Relaxed structures: amorphous SiO2/HfO2 with an oxide layer of 50% Ta and 50% Tm

Each slab has the added oxide between SiO2 below and HfO2 above. Learned potentials melted, quenched and relaxed it. DFT then relaxed only its middle, for up to 12 steps.

A slab (Hf24O112Si24Ta4Tm4), relaxed in r2SCAN:
168
Lattice="10.5 0 0 0 10.5 0 0 0 30" pbc="T T F"
O 3.506 0.895 5.434
O 6.03 0.002 5.561
O 0.724 1.404 5.584
O 8.492 1.073 5.662
O 3.828 8.836 5.873
Si 4.524 10.298 6.097
Si 2.151 1.126 6.317
Si 9.848 1.529 6.441
O 1.508 7.546 6.434
Si 7.138 0.727 6.507
O 4.62 3.964 6.546
O 7.426 4.479 6.49
O 1.972 4.996 6.643
O 9.909 5.659 6.724
O 9.697 3.078 6.848
Si 2.565 8.672 6.917
O 1.912 10.171 7.039
O 6.497 2.115 7.077
Si 6.124 3.7 7.149
Si 0.924 6.165 7.108
O 2.488 2.455 7.213
Si 3.104 3.962 7.213
Si 8.919 4.444 7.196
O 4.598 0.019 7.735
O 7.571 10.186 7.69
O 9.974 0.565 7.754
O 3.237 8.404 8.392
Si 8.942 10.105 8.572
O 6.092 4.233 8.692
O 3.309 4.565 8.678
O 0.801 6.593 8.677
O 8.658 4.427 8.815
O 9.435 8.549 8.807
Si 4.135 9.627 9.02
Si 7.35 4.002 9.644
Si 10.36 7.507 9.671
O 5.46 9.129 9.849
O 7.511 2.432 9.939
O 3.34 0.091 10.101
O 8.799 0.18 10.063
Si 2.893 4.671 10.237
O 1.28 4.414 10.372
O 0.962 8.283 10.544
O 3.457 6.114 10.635
O 9.295 6.706 10.632
Si 8.667 1.631 10.727
O 10.101 2.373 10.718
O 7.309 4.904 10.957
Si 0.348 3.618 11.435
O 3.503 3.687 11.401
Si 5.693 8.972 11.458
Si 3.284 0.144 11.75
Si 8.578 5.647 11.653
O 5.428 7.439 11.839
O 9.711 4.561 12.066
Si 3.984 6.682 12.056
Si 1.434 8.471 12.094
O 7.139 9.434 12.07
O 8.08 1.472 12.208
O 4.61 9.868 12.232
O 1.87 10.047 12.223
O 2.814 7.704 12.47
O 3.501 1.526 12.597
O 1.287 3.108 12.657
Si 2.897 3.033 12.778
Si 7.545 0.212 13.045
O 7.949 6.223 13.012
O 0.255 7.978 13.001
O 4.342 5.624 13.18
Tm 8.911 7.914 13.832
O 8.892 10.109 13.791
O 6.496 0.65 14.124
O 3.329 3.324 14.346
Tm 5.931 5.83 14.457
O 6.752 3.839 14.801
Tm 4.896 1.754 14.867
O 9.281 1.877 14.913
O 6.834 7.849 14.923
Si 9.379 0.277 15.261
O 3.736 0.296 15.464
O 9.841 7.405 15.613
O 0.326 10.326 15.641
Ta 8.33 3.328 15.663
O 1.499 5.013 15.998
O 4.378 5.398 15.991
O 9.315 4.796 16.151
O 8.2 10.159 16.222
Ta 3.131 4.114 16.328
Tm 2.114 0.263 16.62
Ta 6.894 8.762 16.562
Ta 0.196 6.259 16.689
O 4.677 2.865 16.835
O 1.98 2.385 17.071
O 5.104 8.588 17.097
O 7.867 2.469 17.178
O 1.642 7.406 17.209
O 7.654 7.343 17.453
O 2.982 4.361 18.443
O 10.07 6.594 18.51
O 7.026 9.518 18.633
O 2.564 9.806 18.564
O 10.214 1.486 18.721
Hf 5.052 3.159 18.8
O 10.217 3.946 18.813
O 6.909 4.197 18.81
O 10.15 9.162 18.928
Hf 1.43 2.715 19.009
Hf 5.028 8.003 19.01
Hf 8.467 2.725 19.136
Hf 1.401 8.071 19.072
O 4.973 5.933 19.17
Hf 8.482 7.963 19.231
O 6.33 1.737 19.358
O 3.56 1.887 19.431
O 3.292 7.54 19.802
O 6.586 7.477 20.084
Hf 3.178 5.486 20.244
Hf 6.831 0.079 20.324
Hf 3.034 0.173 20.325
Hf 10.211 0.175 20.308
Hf 10.224 5.271 20.313
Hf 6.712 5.446 20.352
O 1.311 6.486 20.377
O 8.612 6.444 20.537
O 1.383 1.344 20.558
O 8.49 1.283 20.557
O 4.921 9.65 20.558
O 1.565 4.035 20.73
O 8.463 3.981 20.824
O 4.907 4.13 20.785
O 1.422 9.332 20.848
O 8.473 9.31 20.847
O 3.196 5.244 22.459
O 6.7 5.243 22.454
O 10.211 5.244 22.458
O 3.205 10.493 22.466
O 6.708 10.494 22.468
O 10.209 10.495 22.462
O 3.207 2.717 22.659
O 6.712 2.718 22.656
O 10.21 2.717 22.661
O 3.203 7.968 22.66
O 6.705 7.968 22.651
O 10.204 7.969 22.654
Hf 1.458 3.835 22.947
Hf 4.958 3.833 22.94
Hf 8.461 3.832 22.943
Hf 1.454 9.085 22.947
Hf 8.456 9.085 22.946
Hf 4.955 9.085 22.95
Hf 3.209 1.248 24.05
Hf 6.71 1.25 24.05
Hf 3.201 6.495 24.044
Hf 6.703 6.498 24.039
Hf 10.204 6.499 24.044
Hf 10.21 1.246 24.05
O 1.454 5.205 24.421
O 4.951 5.204 24.409
O 8.454 5.207 24.41
O 1.456 10.454 24.422
O 4.958 10.455 24.423
O 8.463 10.455 24.42
O 1.46 2.397 24.477
O 4.962 2.397 24.47
O 8.459 2.398 24.477
O 1.45 7.648 24.474
O 4.956 7.645 24.472
O 8.451 7.647 24.471

A slab (Hf24O112Si24Ta4Tm4), relaxed in r2SCAN:
168
Lattice="10.5 0 0 0 10.5 0 0 0 29" pbc="T T F"
O 4.682 3.587 5.235
O 3.889 1.062 5.319
O 7.399 4.626 5.347
O 5.248 6.187 5.312
O 4.439 8.883 5.409
O 2.062 2.992 5.671
Si 5.783 4.693 5.73
O 0.279 1.008 5.751
O 9.86 3.636 5.923
Si 3.622 2.554 5.958
O 8.658 9.953 6.008
O 9.553 6.292 6.081
Si 5.192 7.603 6.107
Si 4.602 10.347 6.116
Si 0.587 2.57 6.243
Si 8.778 4.847 6.247
O 6.201 0.14 6.284
O 6.732 8.081 6.384
O 0.325 8.695 6.518
Si 10.162 10.208 6.549
Si 7.301 9.563 6.786
Si 10.303 7.266 7.172
O 5.727 4.439 7.322
O 4.367 7.405 7.477
O 3.867 2.398 7.577
O 4.069 10.345 7.661
O 8.222 4.952 7.794
O 1.017 6.368 7.788
O 0.714 2.523 7.859
O 10.142 0.188 8.103
O 9.318 7.638 8.416
O 7.586 9.566 8.389
Si 6.739 4.906 8.48
Si 4.22 1.172 8.603
O 5.861 1.509 8.924
Si 10.347 1.604 8.87
Si 4.479 6.776 8.95
O 8.694 1.984 9.129
O 5.981 6.192 9.121
O 3.207 5.779 9.218
Si 1.595 6.064 9.263
Si 8.601 8.7 9.398
Si 7.144 2.177 9.723
O 6.831 3.812 9.684
O 4.129 8.14 9.819
O 0.746 4.823 9.855
O 3.74 0.59 10.023
O 1.176 7.295 10.202
O 0.581 1.483 10.281
O 9.859 9.245 10.343
O 7.618 8.053 10.511
Si 3.643 9.478 10.616
O 8.807 5.734 10.703
O 2.039 9.555 10.862
Si 0.74 8.634 10.975
Si 10.174 4.951 11.077
O 6.964 1.869 11.314
O 9.791 3.421 11.436
Si 7.772 6.762 11.488
Si 0.466 2.329 11.661
O 6.445 6.009 11.849
O 1.881 3.079 11.909
O 4.561 9.549 11.907
O 4.577 3.021 12.338
Tm 5.323 0.864 12.424
Tm 6.574 4.023 12.394
O 0.333 5.663 12.351
O 0.57 8.325 12.575
O 0.075 1.405 12.906
Si 3.091 2.824 12.949
O 8.576 7.168 12.882
O 3.173 1.173 13.154
Ta 10.258 6.99 13.629
O 8.145 4.104 13.883
O 2.783 3.544 14.372
O 5.731 4.428 14.391
O 5.247 0.293 14.493
Si 0.069 1.205 14.511
O 1.302 0.214 14.886
Ta 3.194 0.242 14.9
O 9.253 0.362 14.9
O 0.538 5.581 14.887
Si 7.22 4.382 15.171
O 10.08 8.105 15.177
O 7.28 8.597 15.151
O 0.291 2.594 15.355
O 3.645 9.087 15.618
Ta 1.337 4.23 15.824
Tm 4.581 3.665 15.956
O 7.394 5.743 16.012
Ta 8.808 9.327 15.977
Hf 5.689 9.429 16.012
O 3.489 1.583 16.108
O 6.877 3.087 16.19
O 2.991 5.03 16.387
O 7.286 10.479 16.758
O 5.465 7.924 17.428
O 0.756 4.922 17.518
O 8.694 7.896 17.544
O 9.602 10.194 17.581
O 1.748 2.662 17.733
O 5.289 5.241 17.682
O 5.036 0.067 17.756
Hf 6.875 1.71 17.8
Tm 3.582 6.734 17.757
O 5.009 2.644 17.869
Hf 6.998 6.45 17.913
O 1.591 7.602 17.864
O 1.79 0.075 17.977
O 8.816 2.311 17.957
O 8.727 5.343 18.142
Hf 0.115 1.397 18.239
Hf 10.33 6.69 18.232
Hf 3.395 1.394 18.29
Hf 1.76 9.114 19.349
Hf 5.321 9.277 19.346
Hf 8.693 9.34 19.321
Hf 8.717 3.862 19.43
Hf 1.688 4.08 19.355
Hf 5.139 4.098 19.386
O 7.024 8.131 19.438
O 3.603 8.199 19.373
O 6.898 2.949 19.473
O 7.056 0.23 19.628
O 3.358 5.443 19.593
O 10.361 8.167 19.638
O 0.042 2.895 19.683
O 3.37 2.895 19.703
O 6.797 5.465 19.79
O 3.538 0.157 19.876
O 10.418 0.231 19.86
O 0.114 5.5 19.868
O 1.711 4.313 21.466
O 5.21 4.313 21.465
O 8.705 4.315 21.468
O 1.72 9.563 21.462
O 5.222 9.563 21.466
O 8.716 9.565 21.463
O 1.713 1.592 21.656
O 5.214 1.591 21.663
O 8.713 1.595 21.659
O 1.714 6.842 21.66
O 5.216 6.842 21.662
O 8.715 6.842 21.661
Hf 3.463 0.478 21.946
Hf 6.964 0.478 21.949
Hf 10.463 0.48 21.941
Hf 3.464 5.729 21.947
Hf 6.963 5.727 21.95
Hf 10.463 5.729 21.948
Hf 1.711 3.064 23.049
Hf 1.717 8.316 23.048
Hf 8.717 8.316 23.049
Hf 5.21 3.066 23.051
Hf 8.71 3.065 23.052
Hf 5.219 8.316 23.052
O 3.459 4.363 23.423
O 6.954 4.36 23.426
O 10.456 4.36 23.422
O 3.468 9.614 23.423
O 6.97 9.612 23.425
O 10.466 9.611 23.415
O 3.458 1.921 23.471
O 6.962 1.918 23.477
O 10.463 1.917 23.473
O 3.466 7.172 23.471
O 6.968 7.168 23.477
O 10.468 7.169 23.476

A slab (Hf24O112Si24Ta4Tm4), relaxed in r2SCAN:
168
Lattice="10.5 0 0 0 10.5 0 0 0 29" pbc="T T F"
O 6.337 0.711 5.225
O 6.951 3.549 5.155
O 4.456 2.57 5.526
O 8.089 6.135 5.481
O 9.718 8.455 5.538
Si 6.037 2.273 5.667
O 7.079 8.586 5.707
O 1.895 8.942 5.689
O 0.237 0.528 5.832
Si 7.242 4.876 6.128
Si 8.378 7.651 6.073
Si 0.393 9.435 6.131
Si 6.135 9.835 6.147
O 2.039 2.406 6.162
O 3.613 6.975 6.217
O 4.548 9.423 6.197
O 5.799 5.492 6.521
Si 3.227 8.515 6.545
Si 0.662 1.818 6.738
O 9.952 2.892 6.653
Si 3.451 2.865 6.782
O 3.433 4.455 7.064
Si 4.321 5.8 7.087
O 6.229 2.314 7.264
O 8.01 4.345 7.472
O 6.647 10.227 7.644
O 8.595 7.397 7.66
O 0.296 9.447 7.744
Si 8.977 3.139 7.936
O 2.76 8.645 8.118
O 3.767 2.085 8.199
Si 6.831 1.205 8.265
O 0.946 1.65 8.349
O 8.358 1.677 8.367
O 4.397 6.359 8.584
Si 1.286 8.733 8.806
O 0.512 7.299 8.983
Si 9.364 7.455 9.108
O 9.864 3.423 9.282
O 5.978 1.438 9.636
Si 4.34 1.652 9.647
Si 0.321 2.183 9.769
O 8.718 6.199 9.873
O 9.162 8.876 9.94
O 3.702 0.236 10.091
Si 4.712 6.825 10.068
O 4.856 8.439 10.111
O 1.2 9.525 10.195
O 9.976 0.97 10.461
O 6.11 6.215 10.533
O 1.422 2.729 10.833
Si 10.191 9.875 10.771
O 4.029 2.695 10.854
Si 7.611 5.802 10.987
O 3.431 6.494 11.001
Si 4.187 9.543 11.056
O 7.576 4.263 11.364
Si 2.697 2.555 11.844
O 5.384 10.053 12.043
O 3.099 8.904 12.106
O 8.04 6.86 12.184
O 10.115 9.657 12.34
O 2.7 1.166 12.61
Tm 6.948 2.688 12.555
Ta 3.037 6.992 12.837
O 2.843 3.779 12.955
O 7.377 0.493 13.291
O 4.513 5.893 13.287
O 1.521 6.093 13.288
Si 6.168 9.94 13.431
O 5.36 3.373 13.715
Si 7.947 7.129 13.741
Si 4.15 4.379 13.838
O 8.335 3.207 13.938
O 6.887 8.452 13.939
Tm 2.583 10.169 14.008
Tm 9.228 10.035 14.167
O 7.445 5.756 14.434
O 0.629 2.789 14.53
O 9.288 7.782 14.456
O 3.153 8.013 14.519
O 5.163 10.013 14.709
Si 8.297 4.423 14.94
Hf 1.311 4.671 14.867
O 0.608 0.074 14.991
O 3.389 4.793 15.234
O 9.776 5.101 15.2
O 2.815 1.12 15.617
Ta 0.907 1.73 16.04
O 7.958 10.209 16.023
O 1.258 6.425 16.119
Hf 6.364 8.975 16.174
Hf 9.851 6.936 16.341
O 7.733 3.935 16.372
Tm 3.25 7.113 16.528
O 7.729 7.443 16.496
O 1.448 3.652 16.701
O 9.8 1.472 17.089
Hf 3.662 0.565 17.317
O 5.276 7.827 17.439
O 2.755 9.141 17.442
O 5.597 10.44 17.428
O 10.075 8.377 17.696
Hf 8.038 0.569 17.84
O 4.24 2.401 17.885
O 8.955 5.711 17.875
O 1.773 1.517 17.951
O 6.942 2.228 18.039
O 3.354 5.618 18.125
Hf 2.713 3.71 18.34
Ta 7.852 3.99 18.273
O 6.434 5.495 18.347
Ta 7.613 7.078 18.428
O 7.43 9.086 18.404
O 9.323 3.228 19.047
O 3.953 0.091 19.418
O 9.288 0.291 19.397
Hf 0.259 1.838 19.395
Hf 2.507 9.063 19.446
Hf 5.557 9.233 19.401
Hf 5.448 2.236 19.556
Hf 4.782 5.861 19.59
Hf 9.936 8.829 19.66
O 1.456 3.458 19.847
O 3.944 7.765 19.782
O 4.189 3.921 19.852
O 8.781 7.31 19.907
O 1.162 7.719 19.934
O 1.25 0.091 20.045
O 6.515 0.446 20.002
O 6.782 3.706 20
O 6.33 7.351 19.984
O 0.073 2.096 21.648
O 0.073 5.597 21.649
O 5.321 2.097 21.655
O 5.322 5.596 21.655
O 0.073 9.096 21.65
O 5.323 9.095 21.654
O 2.6 5.592 21.848
O 7.849 5.592 21.849
O 2.601 9.092 21.846
O 2.6 2.091 21.85
O 7.848 2.091 21.85
O 7.851 9.091 21.851
Hf 1.488 0.341 22.134
Hf 6.737 0.34 22.139
Hf 1.488 3.841 22.133
Hf 6.736 3.842 22.139
Hf 1.487 7.341 22.133
Hf 6.737 7.341 22.139
Hf 4.073 2.09 23.239
Hf 9.325 2.091 23.234
Hf 4.072 5.591 23.239
Hf 9.324 5.591 23.235
Hf 4.072 9.09 23.238
Hf 9.325 9.089 23.236
O 0.12 0.345 23.607
O 5.368 0.343 23.611
O 0.12 3.843 23.605
O 5.369 3.843 23.613
O 0.121 7.344 23.607
O 5.368 7.344 23.613
O 2.928 0.341 23.661
O 8.18 0.341 23.662
O 2.927 3.842 23.661
O 8.18 3.842 23.661
O 2.927 7.341 23.66
O 8.179 7.34 23.663

A slab (Hf24O112Si24Ta4Tm4), relaxed in r2SCAN:
168
Lattice="10.5 0 0 0 10.5 0 0 0 30" pbc="T T F"
O 7.549 8.555 5.437
O 9.002 6.321 5.619
O 10.416 8.448 5.574
O 5.518 10.246 5.782
O 6.22 2.295 5.969
Si 8.935 7.883 5.979
O 3.552 1.296 6.079
O 8.865 1.651 6.162
O 2.024 6.709 6.231
O 2.268 9.375 6.191
O 0.997 1.225 6.307
O 8.237 4.099 6.428
O 0.493 4.634 6.377
Si 5.123 1.172 6.459
Si 1.264 8.144 6.478
Si 6.49 9.203 6.516
Si 9.44 5.14 6.647
Si 2.34 0.419 6.713
Si 7.66 2.62 6.681
Si 10.136 1.412 7.132
Si 1.809 5.321 7.098
O 3.163 4.462 7.4
O 5.609 8.139 7.372
O 8.773 8.165 7.587
O 7.305 10.165 7.564
O 9.89 0.076 8.011
O 0.75 8.021 8.027
O 5.156 1.197 8.097
O 9.471 5.821 8.124
O 10.246 2.674 8.161
O 2.434 0.303 8.323
O 7.465 2.416 8.285
Si 8.641 9.618 8.289
O 1.423 5.681 8.65
O 5.323 3.706 8.797
Si 4.047 4.688 8.792
O 4.529 6.225 8.803
Si 0.167 6.698 8.823
Si 5.025 7.752 8.848
Si 6.013 2.256 8.994
O 3.753 8.69 9.264
Si 2.698 9.929 9.658
Si 10.432 2.639 9.773
O 8.91 9.41 9.875
O 1.522 2.737 10.003
O 6.132 7.762 10.049
O 3.431 4.418 10.262
O 1.192 9.6 10.28
O 9.722 3.947 10.412
O 10.356 6.631 10.413
O 9.986 1.242 10.46
O 6.308 2.139 10.56
Si 10.182 10.135 10.668
O 3.369 0.386 10.786
O 6.078 10.16 10.768
Si 2.305 3.639 11.082
Si 10.318 5.212 11.268
Si 6.138 8.672 11.387
Si 6.321 0.98 11.665
O 1.306 4.733 11.739
Si 3.492 1.099 12.243
O 2.869 2.593 12.197
O 9.852 9.791 12.216
O 4.784 8.496 12.303
O 7.441 8.595 12.35
O 7.665 0.754 12.511
O 9.394 5.446 12.546
O 5.062 1.222 12.651
Si 8.384 9.829 12.947
O 2.885 0.07 13.367
O 1.889 8.068 13.77
Ta 3.588 8.732 13.793
O 6.613 5.568 13.952
Hf 8.56 5.492 14.277
O 8.518 9.742 14.511
O 4.191 4.41 14.618
O 1.522 5.54 14.643
O 4.487 7.048 14.625
Si 5.283 5.577 14.83
O 2.092 2.424 15.083
O 8.668 3.788 15.26
O 9.507 6.857 15.264
Hf 0.937 7.334 15.408
Ta 2.459 4.174 15.469
O 3.766 9.34 15.542
Tm 1.901 0.426 15.755
O 0.541 9.177 16.233
O 10.291 1.38 16.295
O 5.612 5.729 16.424
Tm 9.047 10.097 16.455
O 0.413 4.257 16.646
Hf 4.562 7.575 16.684
Ta 9.473 3.023 16.775
O 7.714 1.426 16.913
O 2.414 7.349 16.88
O 6.206 8.557 16.934
O 2.871 4.578 17.231
O 2.536 0.774 17.654
O 8.203 3.557 18.193
O 10.481 6.502 18.511
O 8.137 9.926 18.485
Ta 6.867 1.371 18.561
O 5.605 2.864 18.64
Hf 1.284 4.816 18.564
Tm 6.513 5.008 18.596
O 7.785 6.725 18.603
O 5.099 6.91 18.608
Tm 1.32 8.236 18.635
O 0.049 2.932 18.656
O 5.612 10.415 18.716
O 0.304 10.213 18.798
Hf 6.764 8.41 18.894
Hf 1.46 1.453 19.134
O 2.438 3.373 19.503
O 2.351 6.224 19.543
O 3.123 8.71 19.685
O 8.119 1.481 19.992
Hf 9.219 6.605 20.136
Hf 4.234 2.991 20.235
Hf 9.218 3.293 20.231
Hf 9.401 10.052 20.209
Hf 4.002 6.84 20.26
Hf 4.306 10.204 20.27
O 2.977 1.167 20.422
O 7.992 4.879 20.389
O 5.042 4.913 20.472
O 8.166 8.392 20.47
O 0.11 4.825 20.581
O 0.172 8.332 20.633
O 5.476 8.44 20.691
O 0.076 1.39 20.762
O 5.489 1.42 20.772
O 4.234 3.14 22.347
O 9.486 3.143 22.337
O 4.235 6.637 22.346
O 9.487 6.635 22.336
O 4.239 10.136 22.345
O 9.49 10.135 22.336
O 1.514 3.131 22.538
O 6.761 3.136 22.542
O 1.514 6.631 22.541
O 6.763 6.634 22.542
O 1.516 10.132 22.535
O 6.764 10.134 22.537
Hf 0.404 1.381 22.821
Hf 5.651 1.384 22.83
Hf 0.4 4.882 22.824
Hf 5.649 4.885 22.832
Hf 0.404 8.38 22.821
Hf 5.652 8.385 22.83
Hf 2.985 3.13 23.931
Hf 8.239 3.135 23.924
Hf 2.986 6.63 23.931
Hf 8.24 6.633 23.925
Hf 2.986 10.131 23.928
Hf 8.24 10.133 23.922
O 4.282 1.384 24.302
O 9.534 1.387 24.291
O 4.279 4.885 24.305
O 9.532 4.887 24.298
O 4.282 8.383 24.302
O 9.534 8.383 24.293
O 1.839 1.379 24.352
O 7.094 1.384 24.352
O 1.838 4.879 24.354
O 7.092 4.884 24.355
O 1.839 8.383 24.352
O 7.093 8.386 24.353

A slab (Hf24O112Si24Ta4Tm4), relaxed in r2SCAN:
168
Lattice="10.5 0 0 0 10.5 0 0 0 29" pbc="T T F"
O 5.884 4.93 5.007
O 6.747 2.186 5.093
O 7.482 9.965 5.16
O 4.007 6.961 5.292
O 6.456 7.503 5.305
O 4.28 2.982 5.456
O 2.08 8.963 5.5
O 2.395 1.121 5.575
O 1.597 6.34 5.629
Si 5.82 3.424 5.663
O 1.711 3.65 5.659
Si 5.43 6.338 5.735
Si 7.099 0.85 5.96
Si 2.645 7.499 5.981
O 8.898 7.745 6.018
Si 7.484 8.54 5.971
Si 2.865 2.581 6.096
O 9.919 5.189 6.079
Si 1.023 4.974 6.271
Si 1.762 10.338 6.33
O 0.201 0.15 6.66
O 5.765 0.5 6.859
Si 9.241 6.435 6.908
O 8.332 1.097 6.98
O 6.34 3.605 7.204
O 5.428 6.012 7.35
O 7.07 8.876 7.519
O 7.943 5.783 7.599
O 2.886 7.628 7.586
O 3.097 2.569 7.696
Si 9.657 0.679 7.79
O 2.472 10.2 7.774
O 1.308 4.886 7.872
Si 6.574 5.019 7.987
O 10.321 6.966 8.029
Si 6.027 9.979 8.11
Si 3.154 8.936 8.508
O 10.076 2.051 8.584
O 4.735 9.194 8.638
Si 0.493 5.713 8.975
O 9.389 10.334 9.147
Si 3.261 2.671 9.281
O 6.49 0.362 9.359
O 6.589 4.857 9.568
O 10.117 4.463 9.653
O 4.016 1.34 9.842
Si 0.179 2.924 9.776
O 4.197 3.901 9.786
O 1.806 2.878 9.947
O 1.535 6.221 10.049
O 2.531 8.876 10.044
Si 5.501 1.038 10.448
Si 5.633 4.009 10.538
Si 9.637 0.344 10.724
O 6.229 2.509 10.783
O 10.271 1.934 11.035
O 0.238 9.758 11.143
Si 1.63 8.993 11.426
O 8.315 0.413 11.583
Si 1.714 6.051 11.672
O 5.538 0.358 11.87
O 5.63 4.683 11.981
O 3.285 5.916 12.096
O 1.265 7.558 12.11
O 0.954 4.768 12.216
O 2.268 9.863 12.649
Hf 7.034 1.314 12.875
Tm 1.235 2.858 13.091
Ta 4.43 5.118 13.39
O 3.269 3.656 13.608
O 0.231 0.777 13.819
O 7.796 3.119 13.812
O 7.025 5.991 14.005
Si 1.578 10.386 14.051
O 7.857 0.232 14.291
O 5.668 1.321 14.352
O 2.566 1.137 14.466
Si 7.183 4.479 14.619
O 4.188 6.601 14.567
O 0.12 3.466 14.668
O 5.55 4.048 14.782
Tm 7.888 7.881 14.97
O 1.292 9.089 15.042
Tm 9.277 1.787 15.137
O 5.865 8.93 15.107
Hf 4.079 2.256 15.189
O 9.836 7.209 15.5
Ta 6.412 0.194 15.923
O 8.115 4.725 15.955
Ta 4.871 7.502 16.069
Si 0.692 7.912 16.063
Tm 10.327 4.786 16.249
O 1.52 6.483 16.378
O 8.11 9.48 16.4
O 4.603 0.859 16.5
O 7.448 1.768 16.516
O 3.255 3.349 16.607
O 3.613 8.666 16.7
O 6.745 7.173 16.759
O 9.776 2.689 17.022
O 4.494 6.127 17.332
O 0.546 8.67 17.513
O 6.301 10.246 17.856
O 6.667 3.844 18.008
O 1.249 4.225 17.965
Hf 2.675 5.815 18.041
O 1.605 0.816 18.113
Hf 7.483 5.802 18.096
Ta 8.264 2.582 18.153
Hf 2.691 2.588 18.33
Hf 2.601 9.486 18.271
O 8.843 0.669 18.397
O 9.094 4.592 18.443
Hf 8.064 9.258 18.457
O 8.876 7.257 18.617
O 2.335 7.532 18.885
O 4.39 2.102 19.191
O 3.546 4.44 19.242
O 3.999 9.836 19.495
Hf 5.553 0.439 19.632
Hf 0.038 0.663 19.629
Hf 0.275 7.795 19.561
Hf 5.452 3.898 19.652
Hf 0.143 4.069 19.695
O 9.406 2.464 19.82
O 6.594 5.656 19.867
O 9.538 9.39 19.877
O 6.776 2.285 20.021
O 0.939 5.883 20.041
O 1.444 2.482 20.068
O 1.413 9.519 20.051
O 6.883 9.466 20.116
O 0.265 0.642 21.741
O 5.517 0.639 21.743
O 5.513 4.129 21.745
O 0.264 7.628 21.741
O 5.515 7.629 21.738
O 0.262 4.129 21.751
O 2.79 0.632 21.932
O 8.04 0.635 21.939
O 2.786 4.128 21.945
O 8.037 4.132 21.948
O 2.786 7.626 21.929
O 8.037 7.634 21.936
Hf 1.67 2.379 22.231
Hf 6.922 2.383 22.233
Hf 1.67 5.876 22.23
Hf 6.922 5.882 22.228
Hf 1.674 9.38 22.218
Hf 6.925 9.384 22.226
Hf 4.256 0.629 23.322
Hf 9.509 0.633 23.326
Hf 4.257 4.127 23.328
Hf 9.506 4.131 23.334
Hf 4.255 7.626 23.318
Hf 9.506 7.632 23.323
O 0.298 2.379 23.705
O 5.546 2.381 23.702
O 0.296 5.884 23.702
O 5.546 5.881 23.694
O 0.298 9.384 23.685
O 3.107 9.377 23.743
O 5.545 9.38 23.69
O 3.106 2.375 23.757
O 8.358 2.382 23.762
O 3.107 5.882 23.754
O 8.356 5.887 23.756
O 8.359 9.383 23.754
